Relaxed structures: R-3m Bi(0001) on Pnma Pt3Ge2(101)

6 cells of Bi(0001) on 1 of Pt3Ge2(101), with [10-10] along [010]; the film is strained by +3.7% and −3.4% in the plane and +0.4% along its normal. The learned potential PET-MAD placed the film on the substrate, for up to three pairs of terminations. DFT then relaxed up to 6 Å on each side of the interface, with the rest of the substrate held and the rest of the film rigid, and the same atoms of each slab alone.

The interface (Bi36Ge32Pt48), relaxed in r2SCAN+rVV10:
116
Lattice="7.5684 0 0 0 14.0786 0 0 0 38.4" pbc="T T F"
Ge 0.168 3.671 7.699
Ge 3.618 3.673 7.698
Ge 5.673 6.946 7.77
Pt 0.4 6.091 8.435
Pt 3.382 6.093 8.439
Pt 1.893 10.262 8.388
Pt 4.279 8.827 8.701
Pt 7.072 8.831 8.697
Pt 5.676 4.605 8.777
Ge 1.89 7.96 9.081
Ge 3.954 11.27 9.156
Ge 7.403 11.272 9.156
Ge 5.678 0.618 9.371
Pt 1.894 3.962 9.531
Pt 0.406 13.825 9.747
Pt 3.38 13.824 9.748
Pt 4.229 2.517 9.993
Pt 7.126 2.519 9.992
Ge 1.893 1.608 10.518
Pt 5.677 12.498 10.48
Ge 3.949 5.052 10.707
Ge 7.409 5.055 10.705
Ge 5.677 8.542 10.764
Pt 1.893 11.768 10.8
Pt 3.311 7.646 11.272
Pt 0.47 7.651 11.271
Pt 4.214 10.44 11.637
Pt 7.139 10.446 11.639
Pt 5.675 6.374 12.071
Ge 1.892 9.573 12.117
Ge 5.675 2.318 12.184
Pt 1.891 5.444 12.234
Ge 3.641 12.948 12.212
Ge 0.15 12.952 12.213
Pt 0.44 1.439 12.662
Pt 3.342 1.435 12.663
Pt 4.233 4.199 13.126
Pt 7.12 4.199 13.126
Pt 5.676 14.059 13.279
Ge 1.892 3.317 13.621
Ge 0.196 6.733 13.703
Ge 3.589 6.733 13.703
Ge 5.676 10.222 13.697
Pt 1.887 13.525 14.033
Pt 0.447 9.371 14.215
Pt 3.333 9.364 14.212
Pt 4.231 12.111 14.655
Pt 7.103 12.119 14.704
Pt 5.687 7.891 14.778
Ge 3.903 0.632 15.118
Ge 7.434 0.623 15.126
Ge 5.673 4.058 15.224
Ge 1.883 11.249 15.195
Pt 1.889 7.319 15.498
Pt 0.436 3.158 15.662
Pt 3.343 3.183 15.695
Pt 4.228 5.928 16.182
Pt 7.131 5.917 16.178
Pt 5.665 1.855 16.52
Ge 3.875 8.531 16.591
Ge 7.473 8.556 16.603
Ge 1.895 5.019 16.652
Pt 1.88 0.99 16.766
Ge 5.652 11.939 16.812
Pt 0.435 11.096 17.315
Pt 3.288 11.1 17.292
Pt 4.21 13.811 17.616
Pt 7.12 13.818 17.688
Pt 5.64 9.659 17.857
Ge 0.123 2.246 18.067
Ge 3.621 2.235 18.091
Pt 1.908 8.758 18.148
Ge 5.678 5.475 18.221
Ge 1.867 12.973 18.283
Pt 0.489 4.619 18.749
Pt 3.285 4.66 18.787
Pt 4.267 7.415 18.976
Pt 7.146 7.373 18.956
Pt 5.652 3.158 19.181
Ge 1.937 6.693 19.592
Bi 7.549 10.024 19.874
Bi 3.733 10.059 19.934
Bi 5.871 0.429 20.062
Bi 2.627 13.363 21.003
Bi 1.805 3.804 21.119
Bi 5.954 6.695 21.373
Bi 4.901 3.731 21.712
Bi 0.565 1.116 22.21
Bi 5.957 11.797 22.183
Bi 1.379 6.603 22.374
Bi 1.354 10.986 22.564
Bi 4.658 9.02 22.842
Bi 3.689 1.868 24.931
Bi 7.47 4.206 24.939
Bi 7.427 8.913 24.93
Bi 3.682 6.557 24.953
Bi 3.675 11.284 24.997
Bi 7.469 13.584 24.969
Bi 6.275 1.857 26.578
Bi 2.49 4.204 26.578
Bi 6.275 6.55 26.578
Bi 2.49 8.897 26.578
Bi 6.275 11.243 26.578
Bi 2.49 13.589 26.578
Bi 1.343 1.851 29.13
Bi 5.127 4.197 29.13
Bi 1.343 6.544 29.13
Bi 5.127 8.89 29.13
Bi 1.343 11.236 29.13
Bi 5.127 13.583 29.13
Bi 3.933 1.85 30.727
Bi 0.149 4.196 30.727
Bi 3.933 6.543 30.727
Bi 0.149 8.889 30.727
Bi 3.933 11.235 30.727
Bi 0.149 13.582 30.727

The strained slab of R-3m Bi(0001) alone (Bi36), relaxed in r2SCAN+rVV10:
36
Lattice="7.5684 0 0 0 14.0786 0 0 0 23.04" pbc="T T F"
Bi 6.119 1.937 6.602
Bi 2.335 4.283 6.602
Bi 6.119 6.631 6.602
Bi 2.334 8.976 6.602
Bi 6.12 11.322 6.602
Bi 2.335 13.669 6.602
Bi 1.129 1.938 8.219
Bi 4.913 4.284 8.218
Bi 1.129 6.63 8.219
Bi 4.912 8.977 8.219
Bi 1.129 11.323 8.219
Bi 4.913 13.669 8.218
Bi 3.763 1.931 10.702
Bi 7.547 4.277 10.703
Bi 3.763 6.624 10.702
Bi 7.547 8.97 10.702
Bi 3.763 11.317 10.703
Bi 7.547 13.663 10.702
Bi 6.346 1.931 12.303
Bi 2.562 4.278 12.303
Bi 6.346 6.624 12.303
Bi 2.562 8.971 12.303
Bi 6.346 11.317 12.303
Bi 2.562 13.664 12.303
Bi 1.414 1.925 14.855
Bi 5.198 4.271 14.855
Bi 1.414 6.618 14.855
Bi 5.198 8.964 14.855
Bi 1.414 11.311 14.855
Bi 5.198 13.657 14.855
Bi 4.004 1.924 16.452
Bi 0.22 4.27 16.452
Bi 4.004 6.617 16.452
Bi 0.22 8.963 16.452
Bi 4.004 11.31 16.452
Bi 0.22 13.656 16.452

The interface (Bi36Ge32Pt48), relaxed in r2SCAN+rVV10:
116
Lattice="7.5684 0 0 0 14.0786 0 0 0 38.4" pbc="T T F"
Ge 5.681 8.495 7.602
Pt 1.897 11.914 8.045
Pt 0.443 7.722 8.088
Pt 3.348 7.723 8.089
Pt 4.287 10.455 8.237
Pt 7.074 10.457 8.238
Ge 1.894 9.595 8.682
Ge 5.673 2.371 8.761
Pt 5.679 6.357 8.795
Ge 3.929 12.877 8.822
Ge 7.433 12.878 8.825
Pt 1.895 5.582 9.008
Pt 0.442 1.477 9.447
Pt 3.344 1.476 9.445
Pt 4.261 4.214 9.706
Pt 7.094 4.219 9.696
Pt 5.677 0.117 9.866
Ge 1.892 3.36 10.141
Ge 0.091 6.673 10.301
Ge 3.699 6.671 10.3
Ge 5.676 10.269 10.332
Pt 1.894 13.502 10.528
Pt 0.467 9.361 10.885
Pt 3.311 9.359 10.88
Pt 4.234 12.163 11.293
Pt 7.12 12.166 11.296
Pt 5.673 7.98 11.46
Ge 3.93 0.631 11.757
Ge 7.428 0.63 11.757
Ge 5.678 4.03 11.821
Ge 1.892 11.267 11.76
Pt 1.893 7.324 12.114
Pt 0.457 3.163 12.338
Pt 3.327 3.158 12.343
Pt 4.231 5.934 12.739
Pt 7.122 5.941 12.744
Pt 5.676 1.891 13.245
Ge 1.892 5.052 13.25
Pt 1.892 0.956 13.285
Ge 3.98 8.506 13.261
Ge 7.373 8.506 13.261
Ge 5.676 11.889 13.363
Pt 0.43 11.034 13.861
Pt 3.33 11.043 13.851
Pt 4.218 13.79 14.255
Pt 7.122 13.798 14.282
Pt 5.66 9.742 14.747
Ge 1.875 12.931 14.744
Ge 0.129 2.247 14.761
Ge 3.653 2.232 14.783
Ge 5.674 5.698 14.833
Pt 1.89 8.848 14.841
Pt 0.437 4.826 15.263
Pt 3.343 4.821 15.284
Pt 4.219 7.568 15.762
Pt 7.107 7.588 15.772
Pt 5.668 3.444 15.994
Ge 1.885 6.692 16.218
Ge 0.178 10.125 16.296
Ge 3.563 10.117 16.304
Ge 5.642 13.584 16.369
Pt 1.882 2.768 16.576
Pt 0.411 12.703 16.915
Pt 3.291 12.749 16.888
Pt 4.213 1.403 17.247
Pt 7.136 1.356 17.167
Pt 5.638 11.211 17.307
Ge 0.03 4.013 17.638
Ge 3.712 3.993 17.694
Ge 1.866 0.526 17.822
Ge 5.632 7.248 17.865
Pt 1.884 10.644 18.212
Pt 0.438 6.394 18.308
Pt 3.27 6.394 18.37
Pt 7.099 9.146 18.687
Pt 4.212 9.18 18.666
Pt 5.646 4.915 18.893
Ge 7.326 11.633 19.132
Ge 4.004 11.838 19.128
Ge 1.883 8.338 19.282
Bi 5.907 2.147 19.527
Bi 1.68 5.372 20.605
Bi 2.309 1.062 20.696
Bi 5.932 8.345 21.082
Bi 6.05 13.167 21.155
Bi 2.36 10.9 21.321
Bi 4.673 5.056 21.435
Bi 0.332 2.928 21.938
Bi 1.283 8.033 22.171
Bi 4.662 2.005 22.483
Bi 1.118 13.27 22.745
Bi 5.077 10.773 22.757
Bi 7.529 1.488 25.013
Bi 3.724 3.824 25.027
Bi 7.519 6.178 24.999
Bi 3.726 8.524 25.003
Bi 7.519 10.864 25.026
Bi 3.749 13.233 24.997
Bi 2.542 1.485 26.625
Bi 6.326 3.831 26.625
Bi 2.542 6.178 26.625
Bi 6.326 8.524 26.625
Bi 2.542 10.871 26.625
Bi 6.326 13.217 26.625
Bi 5.179 1.478 29.176
Bi 1.395 3.825 29.176
Bi 5.179 6.171 29.176
Bi 1.395 8.518 29.176
Bi 5.179 10.864 29.176
Bi 1.395 13.211 29.176
Bi 0.2 1.477 30.774
Bi 3.985 3.824 30.774
Bi 0.2 6.17 30.774
Bi 3.985 8.517 30.774
Bi 0.2 10.863 30.774
Bi 3.985 13.21 30.774

The interface (Bi36Ge32Pt48), relaxed in r2SCAN+rVV10:
116
Lattice="7.5684 0 0 0 14.0786 0 0 0 38.4" pbc="T T F"
Ge 5.68 0.623 7.604
Pt 1.894 4.023 7.999
Pt 0.437 13.936 8.105
Pt 3.352 13.938 8.106
Pt 4.289 2.599 8.234
Pt 7.069 2.6 8.235
Ge 1.893 1.73 8.682
Ge 3.949 5.032 8.786
Ge 7.408 5.033 8.787
Pt 5.679 12.536 8.758
Ge 5.678 8.527 8.965
Pt 1.894 11.786 9.002
Pt 0.408 7.628 9.364
Pt 3.377 7.625 9.362
Pt 4.25 10.383 9.674
Pt 7.104 10.388 9.67
Pt 5.677 6.303 10.052
Ge 1.892 9.513 10.055
Ge 5.675 2.38 10.328
Ge 0.073 12.847 10.299
Ge 3.717 12.844 10.298
Pt 1.893 5.558 10.411
Pt 0.469 1.458 10.879
Pt 3.309 1.454 10.875
Pt 4.22 4.262 11.27
Pt 7.132 4.265 11.271
Pt 5.674 0.09 11.452
Ge 1.892 3.361 11.753
Ge 0.151 6.79 11.802
Ge 3.639 6.788 11.799
Ge 5.677 10.236 11.8
Pt 1.892 13.488 12.103
Pt 0.457 9.342 12.29
Pt 3.324 9.337 12.291
Pt 4.237 12.129 12.756
Pt 7.115 12.135 12.761
Pt 5.676 7.915 12.888
Ge 3.98 0.624 13.257
Ge 7.373 0.624 13.257
Ge 5.676 4.039 13.338
Ge 1.892 11.213 13.262
Pt 1.892 7.376 13.68
Pt 3.325 3.203 13.85
Pt 0.442 3.189 13.855
Pt 4.23 5.944 14.275
Pt 7.113 5.936 14.274
Pt 5.661 1.879 14.716
Pt 1.887 0.993 14.828
Ge 1.879 5.085 14.796
Ge 3.922 8.503 14.754
Ge 7.413 8.489 14.756
Ge 5.672 11.9 14.85
Pt 0.424 11.025 15.279
Pt 3.344 11.034 15.306
Pt 4.21 13.777 15.736
Pt 7.116 13.797 15.745
Pt 5.666 9.727 16.167
Ge 1.88 12.902 16.189
Ge 0.15 2.273 16.262
Ge 3.595 2.255 16.264
Pt 1.885 8.858 16.334
Ge 5.657 5.76 16.424
Pt 0.39 4.861 16.909
Pt 3.33 4.876 16.888
Pt 5.642 3.325 17.336
Pt 4.197 7.627 17.336
Pt 7.141 7.614 17.333
Ge 0.132 10.137 17.678
Ge 3.608 10.117 17.721
Ge 1.88 6.738 17.772
Ge 5.636 13.431 17.804
Pt 1.878 2.712 18.108
Pt 0.456 12.545 18.283
Pt 3.263 12.559 18.335
Pt 7.107 1.226 18.609
Pt 4.193 1.26 18.637
Pt 5.637 11.107 18.779
Ge 7.377 3.743 19.119
Ge 3.956 3.895 19.122
Ge 1.874 0.428 19.249
Bi 5.871 8.452 19.718
Bi 1.743 11.562 20.608
Bi 2.142 7.129 20.796
Bi 5.855 0.527 21.018
Bi 5.88 5.165 21.22
Bi 2.206 2.996 21.271
Bi 4.818 11.574 21.302
Bi 0.351 9.171 22.043
Bi 1.195 0.129 22.16
Bi 4.552 7.684 22.548
Bi 4.837 2.803 22.834
Bi 0.913 5.251 22.822
Bi 3.563 0.458 24.991
Bi 7.369 2.796 25.01
Bi 3.601 5.191 24.974
Bi 7.359 7.513 25
Bi 3.566 9.837 24.98
Bi 7.365 12.193 24.973
Bi 6.164 0.462 26.603
Bi 2.38 2.808 26.603
Bi 6.164 5.155 26.603
Bi 2.38 7.501 26.603
Bi 6.164 9.848 26.603
Bi 2.38 12.194 26.603
Bi 1.232 0.455 29.154
Bi 5.017 2.802 29.154
Bi 1.232 5.148 29.154
Bi 5.017 7.495 29.154
Bi 1.232 9.841 29.154
Bi 5.017 12.188 29.154
Bi 3.823 0.454 30.752
Bi 0.038 2.801 30.752
Bi 3.823 5.147 30.752
Bi 0.038 7.494 30.752
Bi 3.823 9.84 30.752
Bi 0.038 12.187 30.752
